Relaxed structures from a DFT study of an N vacancy near the interface of Si3N4 on the polar faces of GaN

They can include metastable forms and reference structures, such as a clean host or a free molecule. Learned potentials proposed many of the starting structures, and made any amorphous part.

A periodic cell (Ga75H21N145Si50, charge +2, net moment 1 μB), relaxed in r2SCAN:
291
Lattice="11.4786 0 0 -0.4415 11.4701 0 -0.2932 -0.2245 23.9293" pbc="T T T"
H 7.247 10.261 0.038
N 10.16 1.233 0.443
N 0.035 6.631 0.545
N 9.184 4.406 0.687
N 1.686 0.434 0.843
N 6.993 1.969 0.798
N 3.838 2.715 0.841
N 0.764 3.568 0.836
N 6.129 4.987 0.773
N 2.175 8.859 0.845
N 10.541 9.636 0.781
N 4.301 11.089 0.789
N 3.064 5.779 0.898
N 8.299 7.362 0.942
N 5.267 8.081 0.912
N 7.416 10.396 1.025
Ga 8.74 2.5 1.244
Ga 10.135 7.841 1.341
Ga 9.233 10.972 1.308
Ga 6.531 0.275 1.436
Ga 0.401 1.681 1.353
Ga 5.69 3.172 1.404
Ga 10.952 4.875 1.416
Ga 4.759 6.27 1.422
Ga 1.78 7.032 1.365
Ga 0.842 10.185 1.38
Ga 3.372 0.903 1.452
Ga 2.581 4.08 1.465
Ga 7.849 5.56 1.456
Ga 3.924 9.338 1.506
Ga 6.993 8.612 1.584
N 0.356 1.74 3.335
N 8.797 2.503 3.266
N 10.968 4.831 3.338
N 10.103 7.847 3.31
N 9.221 10.935 3.295
N 6.534 0.2 3.397
N 3.475 0.946 3.406
N 5.652 3.264 3.369
N 2.57 4 3.412
N 7.875 5.548 3.38
N 4.816 6.334 3.424
N 1.688 7.09 3.354
N 3.919 9.356 3.445
N 0.817 10.122 3.36
N 6.99 8.61 3.504
Ga 7.015 2 3.947
Ga 1.68 0.451 3.979
Ga 10.092 1.237 3.983
Ga 3.901 2.733 4.022
Ga 0.8 3.507 3.992
Ga 9.213 4.263 3.974
Ga 6.108 5.026 4.011
Ga 3.013 5.804 3.968
Ga -0.057 6.599 4.01
Ga 8.358 7.326 4.007
Ga 2.113 8.858 4.012
Ga 10.531 9.646 3.966
Ga 7.46 10.44 3.995
Ga 4.349 11.167 4.045
Ga 5.228 8.085 4.114
N 7.006 1.99 5.925
N 9.214 4.272 5.93
N 3.021 5.81 5.943
N 10.531 9.641 5.931
N 1.689 0.452 5.957
N 10.091 1.218 5.951
N 3.904 2.737 5.978
N 0.81 3.509 5.952
N 6.115 5.042 5.958
N -0.073 6.579 5.961
N 8.329 7.339 5.953
N 2.14 8.862 5.966
N 7.446 10.412 5.952
N 4.353 11.147 5.994
Ga 6.564 0.217 6.597
Ga 3.438 0.963 6.62
Ga 0.378 1.727 6.619
Ga 8.765 2.489 6.581
Ga 5.671 3.234 6.592
Ga 2.573 4.01 6.599
Ga 10.978 4.782 6.588
Ga 7.891 5.543 6.564
Ga 4.77 6.257 6.593
Ga 1.701 7.078 6.595
Ga 10.106 7.878 6.6
Ga 7.031 8.633 6.563
Ga 3.876 9.387 6.602
Ga 0.806 10.153 6.618
Ga 9.226 10.91 6.607
N 8.759 2.491 8.534
N 5.665 3.235 8.542
N 10.992 4.784 8.541
N 7.879 5.559 8.497
N 4.787 6.294 8.524
N 1.714 7.08 8.535
N 10.104 7.899 8.546
N 6.98 8.617 8.49
N 3.901 9.341 8.525
N 6.548 0.192 8.554
N 3.446 0.957 8.573
N 0.389 1.721 8.593
N 2.578 4.013 8.559
N 0.819 10.14 8.586
N 9.214 10.901 8.564
Ga 9.206 4.292 9.125
Ga -0.061 6.593 9.137
Ga 8.334 7.344 9.112
Ga 5.233 8.077 9.145
Ga 10.086 1.222 9.192
Ga 6.997 1.977 9.184
Ga 3.897 2.74 9.211
Ga 0.828 3.506 9.237
Ga 6.134 5.011 9.151
Ga 3.003 5.792 9.196
Ga 2.128 8.849 9.216
Ga 7.443 10.398 9.177
Ga 4.323 11.139 9.168
Ga 1.704 0.435 9.281
Ga 10.545 9.674 9.281
N 9.195 4.335 11.047
N 8.338 7.374 11.024
N 10.063 1.236 11.132
N 6.137 4.981 11.104
N -0.062 6.629 11.055
N 5.243 8.037 11.072
N 7.43 10.384 11.141
N 4.278 11.079 11.101
N 6.993 1.953 11.152
N 3.898 2.742 11.174
N 0.828 3.521 11.242
N 3.007 5.787 11.153
N 2.148 8.822 11.171
N 1.714 0.418 11.261
N 10.553 9.734 11.309
Ga 6.479 0.145 11.702
Ga 8.776 2.558 11.694
Ga 10.955 4.862 11.651
Ga 7.873 5.62 11.709
Ga 4.799 6.245 11.703
Ga 10.087 7.892 11.725
Ga 6.998 8.582 11.699
Ga 3.929 9.274 11.75
Ga 5.672 3.209 11.759
Ga 1.669 7.045 11.81
Ga 3.486 0.942 11.86
Ga 0.348 1.7 11.853
Ga 2.606 4.027 11.892
Ga 9.129 10.991 11.862
Ga 0.923 10.093 12.001
H 3.74 1.097 13.435
H 0.211 1.53 13.393
N 6.12 -0.017 13.537
N 8.936 2.946 13.546
N 10.777 5.197 13.58
N 8.065 5.772 13.629
N 4.995 6.096 13.606
N 9.993 7.813 13.623
N 6.977 8.277 13.586
N 1.411 7.089 13.742
N 4.054 8.671 13.738
N 2.989 4.231 13.835
N 9.042 -0.023 13.92
N 5.594 3.121 13.882
H -0.036 4.529 13.997
N 1.551 9.785 13.952
H 6.576 3.361 14.075
Si 9.135 4.567 14.081
Si 8.396 7.416 14.149
H 4.255 9.609 14.122
Si 5.492 7.615 14.198
Si -0.228 6.827 14.265
Si 4.618 4.638 14.383
H 0.454 2.676 14.45
Si 2.382 8.319 14.485
H 9.343 10.953 14.471
Si 5.647 1.31 14.569
Si 6.98 11.146 14.608
Si 8.851 1.699 14.699
N 0.539 3.42 15.15
Si 0.891 10.584 15.245
N 7.278 1.35 15.276
Si 2.132 3.953 15.312
N 1.531 0.798 15.486
N 9.188 4.326 15.749
N 10.671 10.645 15.673
N 4.665 0.49 15.883
N 10.106 1.836 15.898
N 3.318 2.787 15.881
N 5.692 7.642 15.905
N 8.466 7.855 15.854
N 6.588 10.164 15.923
N -0.391 6.789 16.013
N 4.738 4.831 16.102
Si 3.028 1.166 16.248
Si 10.597 3.464 16.18
N 2.806 8.033 16.171
Si -0.101 0.801 16.276
H 9.023 5.117 16.358
N 1.956 5.284 16.413
Si 7.039 8.579 16.449
Si 9.801 7.585 16.901
Si 4.378 7.936 16.903
N 1.288 10.024 16.885
Si 5.282 10.87 16.917
Si 4.576 3.356 17.004
H 6.446 2.061 17.073
Si 3.457 5.41 17.214
Si 0.486 5.766 17.166
Si -0.363 10.195 17.297
N 4.243 9.591 17.512
N 11.075 4.213 17.612
Si 2.508 9.169 17.604
N 5.709 2.353 17.72
H 6.813 6.04 17.84
N 2.605 1.358 17.902
N 10.3 8.916 17.938
N -0.129 0.319 17.999
N 9.398 6.434 18.093
N 4.078 6.705 18.107
N 6.855 0.118 18.171
H 1.964 0.654 18.249
N 3.498 3.993 18.184
N 7.082 8.763 18.157
N 0.6 6.755 18.594
H 8.738 2.139 18.668
Si 7.927 5.988 18.8
Si 2.674 2.719 18.943
Si 7.375 10.357 18.884
N 9.651 2.204 19.11
Si 10.063 3.885 19.056
Si 5.918 1.264 19.167
N 8.358 4.422 19.34
N 2.113 8.85 19.332
Si 10.367 0.685 19.417
Si 10.564 6.513 19.384
N 8.983 10.674 19.496
Si 10.111 9.296 19.645
Si 6.506 8.123 19.728
Si 4.283 6.283 19.839
Si 1.606 7.269 19.944
N 4.984 -0.072 19.956
N 1.305 3.025 19.96
N 3.83 2.292 20.107
N 10.933 4.975 20.078
N 5.424 4.896 20.16
N 2.568 5.856 20.261
N 7.499 6.855 20.254
N 9.895 7.774 20.325
N 4.897 7.925 20.28
N 6.646 9.753 20.323
N 6.408 2.47 20.373
Si 7.123 4.034 20.443
N 2.146 0.323 20.49
Si 1.128 4.652 20.615
N -0.024 9.888 20.593
Si 1.719 10.066 20.577
Si 3.779 0.732 20.797
Si 4.902 3.362 20.763
Si 4.784 9.733 20.812
N 10.991 0.935 21.132
Si 1.131 1.593 21.054
H -0.386 10.698 21.115
Si 8.693 7.371 21.482
H 0.17 8.234 21.523
N 0.707 7.366 21.56
N 3.135 9.88 21.676
Si 7.26 10.095 21.926
N 8.364 0.285 22.148
N 7.361 4.304 22.18
N 0.781 4.829 22.324
N 8.199 8.742 22.335
N 4.516 3.635 22.417
N 9.549 6.026 22.367
N 5.529 10.143 22.413
H 7.562 0.827 22.493
N 4.076 0.937 22.475
Si 9.803 1.258 22.497
N 1.676 2.298 22.535
N 10.122 3.034 22.52
H 5.487 6.121 22.567
Si -0.16 6.237 22.649
Si 8.97 4.396 22.839
Si 5.784 4.725 22.949
Si 3.426 2.403 23.049
Si 0.381 3.351 23.042
Si 4.048 10.824 22.963
H 10.178 9.396 23.689
H 5.019 7.916 23.821
H 1.951 8.637 23.752
H 7.941 7.309 23.861

A periodic cell (Ga75H21N145Si50, charge +3), relaxed in r2SCAN:
291
Lattice="11.4786 0 0 -0.4415 11.4701 0 -0.2932 -0.2245 23.9293" pbc="T T T"
H 7.246 10.254 0.037
N 10.16 1.231 0.441
N 0.032 6.632 0.542
N 9.183 4.404 0.684
N 6.992 1.967 0.789
N 3.839 2.715 0.838
N 0.76 3.569 0.836
N 6.127 4.985 0.767
N 2.177 8.861 0.84
N 10.54 9.637 0.776
N 4.3 11.087 0.789
N 1.685 0.443 0.882
N 3.06 5.779 0.924
N 8.295 7.362 0.939
N 5.266 8.081 0.907
N 7.415 10.393 1.023
Ga 8.736 2.499 1.249
Ga 10.128 7.843 1.344
Ga 9.23 10.971 1.312
Ga 6.534 0.274 1.44
Ga 0.383 1.694 1.365
Ga 5.694 3.172 1.406
Ga 10.946 4.877 1.419
Ga 4.772 6.274 1.426
Ga 1.767 7.042 1.371
Ga 0.837 10.172 1.381
Ga 3.391 0.907 1.462
Ga 2.575 4.066 1.47
Ga 7.848 5.561 1.456
Ga 3.927 9.336 1.512
Ga 6.99 8.612 1.591
N 0.356 1.742 3.335
N 8.796 2.505 3.263
N 10.966 4.833 3.337
N 1.687 7.092 3.349
N 10.103 7.85 3.307
N 9.22 10.938 3.293
N 6.534 0.202 3.396
N 3.474 0.949 3.406
N 5.653 3.264 3.365
N 2.569 4.004 3.408
N 7.874 5.55 3.376
N 4.813 6.335 3.416
N 3.92 9.357 3.446
N 0.817 10.127 3.353
N 6.987 8.611 3.505
Ga 1.68 0.454 3.988
Ga 10.089 1.238 3.988
Ga 7.015 2.001 3.953
Ga 3.903 2.737 4.026
Ga 0.798 3.511 3.998
Ga 9.211 4.265 3.977
Ga 6.108 5.027 4.011
Ga 3.013 5.808 3.975
Ga -0.06 6.601 4.012
Ga 8.357 7.328 4.009
Ga 2.115 8.863 4.014
Ga 10.529 9.649 3.969
Ga 7.459 10.441 3.998
Ga 4.351 11.167 4.049
Ga 5.228 8.086 4.133
N 10.092 1.223 5.949
N 7.007 1.994 5.925
N 9.214 4.276 5.928
N 3.02 5.815 5.94
N 10.533 9.646 5.929
N 1.689 0.456 5.957
N 3.904 2.742 5.974
N 0.811 3.513 5.95
N 6.116 5.046 5.954
N -0.071 6.583 5.958
N 8.334 7.341 5.951
N 2.137 8.868 5.962
N 7.448 10.417 5.951
N 4.353 11.153 5.993
Ga 6.565 0.221 6.601
Ga 3.439 0.969 6.624
Ga 0.378 1.733 6.624
Ga 8.766 2.494 6.585
Ga 5.673 3.238 6.594
Ga 2.573 4.014 6.603
Ga 10.978 4.787 6.591
Ga 7.892 5.546 6.566
Ga 4.77 6.259 6.593
Ga 1.7 7.083 6.597
Ga 10.11 7.881 6.602
Ga 7.048 8.64 6.568
Ga 3.867 9.398 6.606
Ga 0.805 10.158 6.624
Ga 9.228 10.916 6.61
N 8.761 2.496 8.534
N 5.666 3.241 8.54
N 10.994 4.789 8.54
N 7.882 5.564 8.496
N 4.79 6.302 8.519
N 1.715 7.087 8.532
N 10.106 7.905 8.545
N 6.983 8.623 8.489
N 3.902 9.348 8.524
N 6.549 0.198 8.554
N 3.448 0.965 8.573
N 0.391 1.727 8.594
N 2.58 4.02 8.556
N 0.821 10.148 8.588
N 9.216 10.907 8.563
Ga 9.209 4.297 9.127
Ga -0.059 6.598 9.138
Ga 8.337 7.348 9.114
Ga 5.235 8.083 9.143
Ga 10.088 1.228 9.195
Ga 6.998 1.983 9.187
Ga 3.898 2.749 9.215
Ga 0.832 3.513 9.241
Ga 6.136 5.016 9.15
Ga 3.006 5.8 9.194
Ga 2.129 8.855 9.217
Ga 7.445 10.404 9.179
Ga 4.324 11.146 9.168
Ga 1.707 0.444 9.284
Ga 10.546 9.68 9.283
N 9.198 4.34 11.049
N 8.342 7.38 11.025
N 10.067 1.243 11.133
N 6.141 4.988 11.099
N 3.011 5.799 11.143
N -0.059 6.635 11.055
N 5.247 8.045 11.07
N 7.432 10.39 11.141
N 4.279 11.087 11.1
N 6.995 1.959 11.152
N 3.898 2.754 11.173
N 0.831 3.528 11.24
N 2.15 8.83 11.171
N 1.72 0.428 11.266
N 10.555 9.74 11.31
Ga 10.959 4.867 11.649
Ga 6.481 0.15 11.701
Ga 8.777 2.563 11.695
Ga 7.874 5.624 11.704
Ga 4.802 6.25 11.699
Ga 10.091 7.898 11.723
Ga 7.001 8.589 11.699
Ga 3.933 9.281 11.745
Ga 5.674 3.216 11.762
Ga 1.674 7.05 11.804
Ga 3.494 0.957 11.858
Ga 0.351 1.711 11.855
Ga 2.606 4.045 11.905
Ga 9.13 10.999 11.86
Ga 0.927 10.103 11.995
H 3.787 1.118 13.441
H 0.212 1.53 13.394
N 6.111 -0.025 13.533
N 8.937 2.949 13.548
N 10.786 5.198 13.582
N 8.075 5.778 13.626
N 5.015 6.096 13.602
N 9.996 7.812 13.624
N 6.981 8.285 13.59
N 1.41 7.105 13.738
N 4.058 8.673 13.739
N 2.972 4.268 13.815
N 9.033 -0.017 13.922
N 5.588 3.126 13.869
H -0.026 4.529 13.997
N 1.557 9.793 13.952
H 6.566 3.365 14.079
Si 9.143 4.569 14.079
Si 8.398 7.421 14.149
H 4.263 9.612 14.117
Si 5.497 7.614 14.194
Si -0.222 6.826 14.263
Si 4.596 4.637 14.367
H 0.45 2.668 14.453
Si 2.386 8.327 14.472
H 9.332 10.956 14.47
Si 5.614 1.312 14.55
Si 6.97 11.153 14.604
Si 8.838 1.703 14.7
N 0.545 3.409 15.155
Si 0.885 10.583 15.244
N 7.258 1.354 15.268
Si 2.154 3.928 15.287
N 1.521 0.793 15.493
N 9.197 4.331 15.749
N 10.664 10.638 15.673
N 4.657 0.469 15.888
N 10.095 1.834 15.905
N 3.338 2.759 15.863
N 5.696 7.639 15.906
N 8.47 7.853 15.856
N 6.587 10.164 15.922
N -0.384 6.787 16.015
N 4.729 4.824 16.096
Si 10.602 3.458 16.176
N 2.811 8.032 16.168
Si -0.109 0.798 16.274
Si 3.018 1.166 16.257
H 9.03 5.122 16.357
N 1.96 5.267 16.412
Si 7.04 8.58 16.443
Si 9.805 7.58 16.898
Si 4.382 7.92 16.903
N 1.283 10.015 16.887
Si 5.278 10.869 16.906
Si 4.553 3.338 16.984
H 6.434 2.051 17.07
Si 3.461 5.395 17.21
Si 0.491 5.752 17.158
Si -0.369 10.192 17.293
N 4.237 9.581 17.509
N 11.073 4.207 17.616
Si 2.502 9.162 17.603
N 5.688 2.332 17.714
H 6.812 6.035 17.842
N 2.593 1.345 17.911
N 10.301 8.909 17.943
N -0.138 0.311 18.001
N 9.402 6.435 18.099
N 4.072 6.696 18.107
N 6.845 0.108 18.172
N 3.502 3.99 18.194
N 7.082 8.76 18.155
H 1.98 0.628 18.279
H 8.748 2.133 18.647
N 0.605 6.743 18.596
Si 7.931 5.981 18.795
Si 2.674 2.713 18.936
Si 7.371 10.354 18.883
N 9.646 2.199 19.119
Si 10.065 3.876 19.055
Si 5.905 1.255 19.159
N 8.365 4.421 19.344
N 2.111 8.842 19.334
Si 10.364 0.68 19.417
Si 10.57 6.507 19.383
N 8.978 10.669 19.501
Si 10.106 9.299 19.639
Si 6.507 8.124 19.721
Si 4.284 6.274 19.832
Si 1.612 7.261 19.94
N 4.98 -0.088 19.96
N 1.313 3.018 19.973
N 3.835 2.279 20.1
N 10.945 4.97 20.078
N 5.432 4.895 20.159
N 2.572 5.853 20.272
N 7.51 6.861 20.252
N 9.891 7.771 20.328
N 4.9 7.916 20.277
N 6.646 9.749 20.325
N 6.404 2.467 20.358
Si 7.127 4.025 20.441
N 2.143 0.311 20.497
Si 1.144 4.646 20.619
N -0.029 9.877 20.601
Si 1.718 10.056 20.582
Si 3.776 0.725 20.797
Si 4.898 3.361 20.753
Si 4.783 9.722 20.814
N 10.988 0.925 21.135
Si 1.127 1.583 21.056
H -0.395 10.682 21.129
N 0.688 7.358 21.548
Si 8.69 7.365 21.493
H 0.168 8.236 21.524
N 3.132 9.864 21.682
Si 7.258 10.094 21.927
N 8.359 0.282 22.152
N 7.36 4.295 22.176
N 0.785 4.824 22.328
N 8.198 8.739 22.338
N 4.512 3.63 22.409
N 9.549 6.017 22.363
N 5.527 10.136 22.413
H 7.563 0.818 22.519
N 4.074 0.929 22.474
Si 9.801 1.252 22.499
N 1.67 2.282 22.545
N 10.122 3.029 22.516
H 5.485 6.116 22.56
Si -0.164 6.229 22.654
Si 8.967 4.387 22.84
Si 5.783 4.721 22.944
Si 3.429 2.397 23.047
Si 0.376 3.344 23.043
Si 4.048 10.817 22.967
H 1.957 8.638 23.747
H 10.174 9.396 23.684
H 5.021 7.919 23.817
H 7.932 7.312 23.861

A periodic cell (Ga75H21N145Si50, charge -4, net moment 1 μB), relaxed in r2SCAN:
291
Lattice="11.4786 0 0 -0.4415 11.4701 0 -0.2932 -0.2245 23.9293" pbc="T T T"
N 10.199 1.227 0.423
N 0.074 6.632 0.519
N 9.199 4.403 0.674
N 1.721 0.432 0.836
N 6.993 1.982 0.787
N 3.852 2.71 0.846
N 0.784 3.57 0.831
N 6.151 4.985 0.767
N 10.578 9.64 0.775
N 4.323 11.074 0.799
N 3.101 5.784 0.858
N 8.351 7.338 0.87
N 5.296 8.084 0.856
N 2.22 8.86 0.861
N 7.457 10.473 0.966
Ga 8.746 2.493 1.273
Ga 10.173 7.841 1.339
Ga 9.282 10.991 1.331
Ga 0.43 1.676 1.367
Ga 5.706 3.186 1.442
Ga 10.963 4.876 1.427
Ga 1.816 7.029 1.376
Ga 7.06 8.652 1.42
Ga 0.879 10.183 1.405
Ga 6.539 0.299 1.482
Ga 3.399 0.893 1.49
Ga 2.608 4.099 1.476
Ga 7.868 5.566 1.468
Ga 4.786 6.29 1.457
Ga 3.976 9.318 1.562
N 0.382 1.752 3.336
N 8.794 2.518 3.281
N 10.974 4.834 3.343
N 1.715 7.091 3.347
N 10.157 7.857 3.288
N 7.142 8.675 3.292
N 9.275 10.97 3.289
N 6.537 0.218 3.415
N 3.503 0.939 3.431
N 5.659 3.294 3.391
N 2.59 4.014 3.409
N 7.879 5.568 3.377
N 4.843 6.384 3.415
N 0.857 10.126 3.366
N 3.984 9.327 3.474
Ga 1.699 0.454 4.01
Ga 10.107 1.265 3.999
Ga 7.01 2.018 3.996
Ga 0.817 3.522 4.011
Ga 9.207 4.283 3.998
Ga 3.054 5.828 4.008
Ga -0.031 6.605 4.018
Ga 8.39 7.367 3.975
Ga 2.165 8.855 4.046
Ga 10.561 9.657 3.977
Ga 7.501 10.457 3.972
Ga 3.911 2.737 4.051
Ga 6.094 5.081 4.067
Ga 4.365 11.122 4.113
Ga 5.459 8.134 4.21
N 9.173 4.292 5.946
N 2.943 5.771 5.949
N 8.367 7.359 5.916
N 10.514 9.666 5.933
N 7.467 10.476 5.922
N 1.681 0.466 5.974
N 10.082 1.25 5.96
N 6.96 2.022 5.956
N 3.891 2.721 5.996
N 0.784 3.513 5.963
N 6.022 5.159 6.005
N -0.099 6.58 5.961
N 2.053 8.871 5.976
N 4.33 11.037 6.048
Ga 6.887 8.629 6.33
Ga 6.529 0.202 6.598
Ga 3.459 0.914 6.636
Ga 0.365 1.74 6.631
Ga 8.731 2.505 6.593
Ga 5.637 3.32 6.61
Ga 2.557 4.008 6.612
Ga 10.947 4.794 6.594
Ga 7.837 5.602 6.552
Ga 4.608 6.561 6.645
Ga 1.667 7.08 6.598
Ga 10.084 7.895 6.591
Ga 0.789 10.16 6.627
Ga 9.202 10.93 6.601
Ga 3.881 9.109 6.695
N 6.924 8.633 8.396
N 7.857 5.588 8.494
N 10.074 7.918 8.545
N 6.516 0.215 8.563
N 3.419 0.985 8.588
N 0.359 1.739 8.605
N 8.727 2.513 8.551
N 5.641 3.261 8.56
N 2.547 4.026 8.573
N 10.963 4.801 8.555
N 4.742 6.3 8.605
N 1.678 7.1 8.551
N 3.832 9.394 8.646
N 0.781 10.161 8.601
N 9.181 10.921 8.566
Ga 9.169 4.32 9.126
Ga 6.097 5.054 9.142
Ga -0.093 6.616 9.139
Ga 8.274 7.394 9.073
Ga 5.195 8.109 9.14
Ga 7.395 10.387 9.136
Ga 10.053 1.239 9.194
Ga 6.959 1.992 9.201
Ga 3.875 2.766 9.23
Ga 0.806 3.522 9.248
Ga 2.976 5.808 9.214
Ga 4.291 11.167 9.192
Ga 1.679 0.454 9.281
Ga 2.088 8.872 9.25
Ga 10.509 9.691 9.274
N 8.316 7.406 11.017
N 10.035 1.258 11.139
N 9.17 4.356 11.062
N 6.122 5.051 11.078
N -0.084 6.648 11.068
N 5.231 8.096 11.091
N 7.4 10.414 11.127
N 4.253 11.139 11.131
N 6.96 1.981 11.179
N 3.88 2.778 11.179
N 2.977 5.817 11.16
N 2.118 8.846 11.214
N 1.68 0.44 11.257
N 0.807 3.539 11.254
N 10.53 9.751 11.317
Ga 10.939 4.876 11.643
Ga 6.45 0.17 11.747
Ga 8.738 2.574 11.702
Ga 7.84 5.65 11.697
Ga 4.776 6.301 11.691
Ga 10.063 7.913 11.72
Ga 6.983 8.622 11.705
Ga 3.912 9.331 11.746
Ga 0.324 1.718 11.847
Ga 5.653 3.291 11.79
Ga 1.656 7.061 11.824
Ga 9.1 11.004 11.844
Ga 3.45 0.992 11.883
Ga 2.595 4.061 11.932
Ga 0.896 10.125 12.008
H 0.19 1.537 13.392
H 3.67 1.075 13.46
N 8.948 2.939 13.565
N 10.786 5.201 13.589
N 8.076 5.782 13.63
N 4.906 6.247 13.599
N 9.991 7.818 13.634
N 6.995 8.314 13.611
N 5.661 11.297 13.579
N 5.648 3.493 13.704
N 2.952 4.297 13.806
N 1.4 7.125 13.757
N 4.043 8.763 13.774
N 9.023 -0.026 13.94
H 6.607 3.683 13.986
H -0.017 4.534 13.993
N 1.546 9.8 13.985
Si 9.14 4.567 14.074
Si 8.395 7.418 14.148
H 4.219 9.72 14.118
Si 5.472 7.699 14.195
Si 4.579 4.733 14.298
Si -0.221 6.834 14.26
H 0.445 2.646 14.433
Si 2.387 8.34 14.487
H 9.336 10.95 14.457
Si 5.505 1.167 14.606
Si 6.968 11.112 14.64
Si 8.799 1.683 14.709
N 0.559 3.378 15.143
N 7.236 1.304 15.276
Si 2.198 3.866 15.254
Si 0.89 10.575 15.275
N 1.506 0.778 15.538
N 9.21 4.324 15.745
N 10.666 10.61 15.702
N 10.084 1.816 15.911
N 3.356 2.675 15.851
N 5.695 7.63 15.914
N 8.474 7.831 15.869
N 4.599 0.281 16.006
N -0.379 6.771 16.019
N 6.601 10.134 15.979
N 4.699 4.811 16.062
Si 10.616 3.436 16.151
N 2.811 8.024 16.185
Si -0.119 0.78 16.284
Si 3.021 1.114 16.311
H 9.078 5.119 16.356
N 1.961 5.212 16.41
Si 7.044 8.55 16.463
Si 4.561 3.296 16.919
Si 9.816 7.563 16.901
Si 4.379 7.873 16.918
N 1.299 10.007 16.927
H 6.408 1.967 17.014
Si 5.255 10.777 16.971
Si 0.511 5.721 17.145
Si 3.464 5.339 17.198
Si -0.354 10.177 17.317
N 11.072 4.18 17.601
Si 2.523 9.129 17.617
N 4.273 9.479 17.622
N 5.708 2.308 17.684
H 6.824 6.02 17.839
N -0.148 0.294 18.012
N 2.585 1.312 17.954
N 10.315 8.889 17.952
N 9.409 6.41 18.092
N 4.072 6.641 18.108
N 6.863 0.074 18.196
N 3.538 3.946 18.181
N 7.109 8.719 18.177
H 2.027 0.584 18.37
H 8.757 2.109 18.61
N 0.619 6.714 18.584
Si 7.939 5.965 18.796
Si 2.695 2.7 18.931
Si 7.384 10.32 18.894
Si 10.067 3.856 19.038
Si 5.922 1.247 19.137
N 9.638 2.176 19.114
N 8.362 4.397 19.327
Si 10.368 0.663 19.424
Si 10.584 6.48 19.37
N 2.108 8.814 19.351
N 8.988 10.641 19.513
Si 6.51 8.086 19.738
Si 10.121 9.269 19.654
Si 4.288 6.236 19.825
Si 1.618 7.231 19.941
N 4.983 -0.089 19.955
N 1.314 3.001 19.952
N 3.821 2.271 20.133
N 10.939 4.941 20.063
N 5.44 4.868 20.161
N 2.576 5.819 20.266
N 7.514 6.823 20.255
N 9.918 7.739 20.315
N 4.905 7.877 20.289
N 6.643 9.716 20.327
N 6.41 2.447 20.354
Si 7.127 4.011 20.436
N 2.155 0.286 20.523
Si 1.134 4.618 20.608
N -0.021 9.864 20.61
Si 1.728 10.031 20.599
Si 3.787 0.712 20.81
Si 4.909 3.338 20.76
Si 4.789 9.714 20.811
Si 1.143 1.576 21.049
N 11.005 0.918 21.112
H -0.377 10.69 21.112
N 0.727 7.335 21.544
Si 8.718 7.34 21.471
H 0.191 8.202 21.514
N 3.15 9.848 21.685
Si 7.271 10.064 21.924
N 8.378 0.26 22.133
N 7.379 4.277 22.166
N 0.789 4.804 22.31
N 9.571 5.999 22.347
N 8.229 8.723 22.297
N 4.537 3.609 22.415
N 5.537 10.125 22.402
H 7.579 0.812 22.469
N 4.092 0.911 22.483
Si 9.836 1.227 22.517
N 1.692 2.283 22.527
N 10.139 3.015 22.503
H 5.511 6.085 22.542
Si -0.135 6.219 22.655
Si 8.987 4.371 22.838
Si 0.394 3.331 23.046
Si 5.803 4.699 22.958
Si 4.064 10.801 22.987
Si 3.444 2.382 23.062
H 10.233 9.418 23.682
H 8.039 7.191 23.785
H 4.962 7.901 23.767
H 2.007 8.647 23.771
H 7.02 10.344 23.905
